Trigonal Ti3VGa2N2 from first principles

This crystal was modelled from Ti3TaGa2N2 (P3m1; itself a constructed crystal) by replacing Ta by V.

Structure relaxed by r2SCAN in our DFT code. Also run on that structure: RPA@r2SCAN (VASP). Relaxed separately: PBEsol (our DFT code) and the machine-learned potential MACE-MPA-0.

Computing times, on virtual CPUs of a shared Intel Xeon server
Method | k-points | One run
r2SCAN (our DFT code) | 15×15×3 | 75 s on 1 CPU
PBEsol (our DFT code) | 15×15×3 | 64 s on 1 CPU
r2SCAN+SOC (our DFT code) | 15×15×3 | 4.2 min on 1 CPU
RPA@r2SCAN (VASP) | n/a | not given
MACE-MPA-0 | n/a | under 1 s on 1 CPU
One run is the wall time to compute the 8-atom cell from scratch, at fixed geometry with those k-points, plus any analysis of its bands, orbitals and charges, which differs between methods. The RPA's time for a cell covers about twenty starts of its program, on the primitive cell and several k-meshes, which count as one run.

The RPA's numerical error is about 5 meV per atom in a crystal with a clear gap and 15 in one without, or at times three times that, so it doesn't resolve smaller differences. The density of states is a broadened average over interpolated bands, and can be 20% or more from the value at the Fermi level itself.

The crystal is trigonal (P3m1). Its primitive cell in extended XYZ format, in Å:
8
Lattice="2.9699 0 0 -1.4849 2.572 0 0 0 13.1281" pbc="T T T"
N 1.485 0.857 5.411
N 1.485 0.857 11.904
Ti 0 0 13.037
Ti 0 0 4.252
Ti 0 1.715 6.581
Ga 0 0 8.754
Ga 0 1.715 2.083
V 0 1.715 10.828

Formation energy (eV/atom): r2SCAN gives −1.210, PBEsol gives −1.231, RPA@r2SCAN gives −1.111, MACE-MPA-0 gives −1.111
Volume per atom (Å³): r2SCAN gives 12.53, PBEsol gives 12.31, MACE-MPA-0 gives 12.72
Bulk modulus (GPa): PBEsol gives 179, MACE-MPA-0 gives 147
Density of states at E_F (states/eV per atom): r2SCAN gives 0.51, PBEsol gives 0.51
Shear modulus (GPa): PBEsol gives 121, MACE-MPA-0 gives 88
Debye temperature from elasticity (K): PBEsol gives 636, MACE-MPA-0 gives 547
Highest phonon at Γ (cm⁻¹): r2SCAN gives 610, PBEsol gives 631, MACE-MPA-0 gives 538

It has no band gap in r2SCAN, and the states at the Fermi level are mainly Ti d and V d.

At 0 K, r2SCAN finds no imaginary vibration at the zone centre.